Relaxed crystal structures

K3IrSn12 (Fm-3), relaxed in r2SCAN+rVV10:
{"group": "Fm-3", "cell": {"a": 13.022}, "sites": [["Ir", "4a", 0, 0, 0], ["K", "4b", 0.5, 0.5, 0.5], ["K", "8c", 0.25, 0.25, 0.25], ["Sn", "48h", 0, 0.1175, 0.193]]}

K4PtSn9 (I4mm), relaxed in r2SCAN+rVV10:
{"group": "I4mm", "cell": {"a": 10.555, "c": 9.287}, "sites": [["K", "8d", 0.2903, 0, 0], ["Pt", "2a", 0, 0, 0.4947], ["Sn", "2a", 0, 0, 0.7897], ["Sn", "8c", 0.1525, 0.1525, 0.3316], ["Sn", "8d", 0.238, 0, 0.5996]]}

K4PtSn5Ge4 (I4mm), relaxed in r2SCAN+rVV10:
{"group": "I4mm", "cell": {"a": 10.258, "c": 9.032}, "sites": [["K", "8d", 0.2989, 0, 0.514], ["Pt", "2a", 0, 0, 0.0087], ["Sn", "2a", 0, 0, 0.3051], ["Sn", "8c", 0.1586, 0.1586, 0.8537], ["Ge", "8d", 0.2286, 0, 0.1117]]}

K4LiIrSn9 (I4mm), relaxed in r2SCAN+rVV10:
{"group": "I4mm", "cell": {"a": 10.873, "c": 8.832}, "sites": [["K", "8d", 0.308, 0, 0], ["Ir", "2a", 0, 0, 0.4943], ["Li", "2a", 0, 0, 0.1467], ["Sn", "2a", 0, 0, 0.7994], ["Sn", "8c", 0.1521, 0.1521, 0.3323], ["Sn", "8d", 0.2328, 0, 0.6025]]}

K4LiIrSn9 (I4mm), relaxed in PBEsol:
{"group": "I4mm", "cell": {"a": 10.827, "c": 8.837}, "sites": [["K", "8d", 0.3071, 0, 0], ["Ir", "2a", 0, 0, 0.4936], ["Li", "2a", 0, 0, 0.149], ["Sn", "2a", 0, 0, 0.8004], ["Sn", "8c", 0.1527, 0.1527, 0.3321], ["Sn", "8d", 0.2325, 0, 0.6042]]}

K4IrGaSn9 (I4mm), relaxed in r2SCAN+rVV10:
{"group": "I4mm", "cell": {"a": 10.483, "c": 9.653}, "sites": [["K", "8d", 0.2858, 0, 0.518], ["Ir", "2a", 0, 0, 0.0038], ["Ga", "2a", 0, 0, 0.7032], ["Sn", "2a", 0, 0, 0.2958], ["Sn", "8c", 0.1622, 0.1622, 0.8683], ["Sn", "8d", 0.2373, 0, 0.1208]]}

K4IrCuSn9 (I4mm), relaxed in r2SCAN+rVV10:
{"group": "I4mm", "cell": {"a": 10.922, "c": 8.523}, "sites": [["K", "8d", 0.3099, 0, 0.515], ["Ir", "2a", 0, 0, 0.0122], ["Cu", "2a", 0, 0, 0.6539], ["Sn", "2a", 0, 0, 0.3288], ["Sn", "8c", 0.1486, 0.1486, 0.8333], ["Sn", "8d", 0.2325, 0, 0.1155]]}

K4IrAgSn9 (Fmm2), relaxed in r2SCAN+rVV10:
{"group": "Fmm2", "cell": {"a": 15.262, "b": 15.491, "c": 8.783}, "sites": [["K", "16e", 0.1575, 0.1502, 0], ["Ir", "4a", 0, 0, 0.4989], ["Ag", "4a", 0, 0, 0.1221], ["Sn", "4a", 0, 0, 0.8023], ["Sn", "8c", 0, 0.1498, 0.3217], ["Sn", "8d", 0.1514, 0, 0.3375], ["Sn", "16e", 0.1096, 0.1243, 0.6029]]}

K4IrCuSn9 (Fmm2), relaxed in r2SCAN+rVV10:
{"group": "Fmm2", "cell": {"a": 15.421, "b": 15.583, "c": 8.456}, "sites": [["K", "16e", 0.1634, 0.1482, 0], ["Ir", "4a", 0, 0, 0.4991], ["Cu", "4a", 0, 0, 0.1358], ["Sn", "4a", 0, 0, 0.8146], ["Sn", "8c", 0, 0.1472, 0.3047], ["Sn", "8d", 0.1477, 0, 0.3298], ["Sn", "16e", 0.1048, 0.1283, 0.6006]]}

K4IrCuSn9 (P4/nmm), relaxed in r2SCAN+rVV10:
{"group": "P4/nmm", "origin": 2, "cell": {"a": 11.143, "c": 8.526}, "sites": [["K", "8i", 0.25, 0.5587, 0.7607], ["Ir", "2c", 0.25, 0.25, 0.2666], ["Cu", "2c", 0.25, 0.25, 0.8924], ["Sn", "2c", 0.25, 0.25, 0.5772], ["Sn", "8j", 0.3924, 0.3924, 0.0817], ["Sn", "8i", 0.25, 0.4816, 0.3622]]}
